Relaxed structures: F-43m ZnTe(110) on Fm-3m CaF2(110)

3 cells of ZnTe(110) on 4 of CaF2(110), with [1-1-2] along [1-10]; the film is strained by +3.0% and +3.0% in the plane and −1.8% along its normal. The learned potential PET-MAD placed the film on the substrate, for up to three pairs of terminations. DFT then relaxed up to 6 Å on each side of the interface, with the rest of the substrate held and the rest of the film rigid, and the same atoms of each slab alone.

The strained slab of F-43m ZnTe(110) alone (27 Te and 27 Zn atoms), relaxed in r2SCAN+rVV10:
54
Lattice="7.6747 0 0 0 10.8537 0 0 0 30.24" pbc="T T F"
Te 3.876 1.644 6.543
Te 6.434 5.263 6.545
Te 1.317 8.88 6.546
Zn 6.124 2.768 7.242
Zn 1.007 6.385 7.244
Zn 3.565 10.003 7.245
Zn 2.674 2.489 8.731
Zn 5.232 6.108 8.732
Zn 0.115 9.726 8.732
Te 0.153 1.559 8.798
Te 2.713 5.174 8.799
Te 5.27 8.794 8.797
Te 3.974 1.569 10.886
Zn 6.501 2.496 10.916
Te 6.532 5.184 10.886
Zn 1.384 6.114 10.916
Te 1.416 8.804 10.886
Zn 3.942 9.731 10.915
Te 0.148 1.558 13.006
Zn 2.672 2.487 13.007
Te 2.706 5.176 13.006
Zn 5.231 6.105 13.007
Te 5.265 8.794 13.006
Zn 0.114 9.723 13.007
Te 3.986 1.558 15.119
Zn 6.51 2.487 15.121
Te 6.544 5.176 15.119
Zn 1.393 6.105 15.121
Te 1.427 8.794 15.119
Zn 3.951 9.723 15.121
Te 0.148 1.558 17.233
Zn 2.672 2.487 17.234
Te 2.706 5.176 17.233
Zn 5.231 6.105 17.234
Te 5.265 8.794 17.233
Zn 0.114 9.723 17.234
Zn 6.502 2.494 19.325
Zn 1.386 6.112 19.325
Zn 3.944 9.73 19.325
Te 3.976 1.567 19.355
Te 6.534 5.185 19.355
Te 1.417 8.803 19.355
Te 0.153 1.559 21.444
Te 2.711 5.177 21.444
Te 5.269 8.795 21.444
Zn 2.673 2.491 21.51
Zn 5.231 6.109 21.51
Zn 0.115 9.726 21.51
Zn 6.125 2.767 22.999
Zn 1.008 6.385 22.999
Zn 3.566 10.003 22.999
Te 3.874 1.647 23.697
Te 6.433 5.265 23.697
Te 1.316 8.883 23.697
